Relaxed structures: Fm-3m ZrO2(111) on Fm-3m MgS(100)

6 cells of ZrO2(111) on 5 of MgS(100), with [10-1] along [011]; the film is strained by +2.0% and −1.9% in the plane and +0.2% along its normal. The learned potential PET-MAD placed the film on the substrate, for up to three pairs of terminations. DFT then relaxed up to 6 Å on each side of the interface, with the rest of the substrate held and the rest of the film rigid, and the same atoms of each slab alone.

The strained slab of Fm-3m ZrO2(111) alone (84 O and 42 Zr atoms), relaxed in r2SCAN+rVV10:
126
Lattice="3.6629 0 0 0 18.3148 0 0 0 33.6" pbc="T T F"
O 0.804 3.639 7.225
O 1.011 9.728 7.204
O 0.756 15.85 7.225
O 2.712 0.712 7.339
O 2.774 6.819 7.343
O 2.636 12.929 7.34
Zr 0.851 1.753 8.06
Zr 2.828 4.785 8.111
Zr 0.943 7.855 8.057
Zr 2.567 10.896 8.108
Zr 0.802 13.966 8.057
Zr 2.778 16.998 8.111
O 0.938 5.677 8.79
O 0.809 11.775 8.784
O 0.889 17.89 8.79
O 2.679 2.78 8.858
O 2.78 8.897 8.86
O 2.633 14.995 8.86
O 0.863 1.708 10.194
O 0.915 7.811 10.191
O 0.829 13.912 10.189
O 2.754 4.861 10.275
O 2.653 10.972 10.28
O 2.719 17.073 10.276
Zr 2.713 2.764 10.982
Zr 0.911 5.824 10.978
Zr 2.712 8.87 10.978
Zr 0.835 11.927 10.98
Zr 2.688 14.973 10.981
Zr 0.879 18.034 10.978
O 2.705 0.765 11.737
O 0.891 3.753 11.692
O 2.73 6.871 11.736
O 0.861 9.856 11.691
O 2.677 12.978 11.739
O 0.869 15.96 11.689
O 2.704 2.827 13.186
O 0.873 5.88 13.186
O 2.704 8.932 13.186
O 0.873 11.985 13.186
O 2.704 15.037 13.186
O 0.873 18.089 13.186
Zr 2.705 0.782 13.924
Zr 0.873 3.835 13.924
Zr 2.705 6.887 13.924
Zr 0.873 9.94 13.924
Zr 2.705 12.992 13.924
Zr 0.873 16.044 13.924
O 0.874 1.789 14.66
O 2.705 4.842 14.66
O 0.874 7.894 14.66
O 2.705 10.947 14.66
O 0.874 13.999 14.66
O 2.705 17.051 14.66
O 2.704 0.792 16.125
O 0.873 3.845 16.125
O 2.704 6.897 16.125
O 0.873 9.95 16.125
O 2.704 13.002 16.125
O 0.873 16.055 16.125
Zr 0.873 1.8 16.863
Zr 2.705 4.852 16.863
Zr 0.873 7.904 16.863
Zr 2.705 10.957 16.863
Zr 0.873 14.009 16.863
Zr 2.705 17.062 16.863
O 2.705 2.807 17.599
O 0.874 5.859 17.599
O 2.705 8.912 17.599
O 0.874 11.964 17.599
O 2.705 15.017 17.599
O 0.874 18.069 17.599
O 0.873 1.81 19.064
O 2.704 4.862 19.064
O 0.873 7.915 19.064
O 2.704 10.967 19.064
O 0.873 14.02 19.064
O 2.704 17.072 19.064
Zr 2.705 2.817 19.801
Zr 0.873 5.87 19.801
Zr 2.705 8.922 19.801
Zr 0.873 11.975 19.801
Zr 2.705 15.027 19.801
Zr 0.873 18.079 19.801
O 2.705 0.772 20.538
O 0.874 3.824 20.538
O 2.705 6.877 20.538
O 0.874 9.929 20.538
O 2.705 12.982 20.538
O 0.874 16.034 20.538
O 2.705 2.856 22.005
O 0.874 5.908 22.005
O 2.705 8.96 22.005
O 0.874 12.013 22.005
O 2.705 15.065 22.005
O 0.874 18.118 22.005
Zr 2.705 0.82 22.736
Zr 0.873 3.872 22.736
Zr 2.705 6.924 22.736
Zr 0.873 9.977 22.736
Zr 2.705 13.029 22.736
Zr 0.873 16.082 22.736
O 0.875 1.829 23.482
O 2.706 4.882 23.482
O 0.875 7.934 23.482
O 2.706 10.987 23.482
O 0.875 14.039 23.482
O 2.706 17.091 23.482
O 2.707 0.881 24.889
O 0.876 3.933 24.889
O 2.707 6.986 24.889
O 0.876 10.038 24.889
O 2.707 13.091 24.889
O 0.876 16.143 24.889
Zr 0.872 1.833 25.63
Zr 2.703 4.886 25.63
Zr 0.872 7.938 25.63
Zr 2.703 10.99 25.63
Zr 0.872 14.043 25.63
Zr 2.703 17.095 25.63
O 2.711 2.928 26.43
O 0.879 5.98 26.43
O 2.711 9.032 26.43
O 0.879 12.085 26.43
O 2.711 15.137 26.43
O 0.879 18.19 26.43
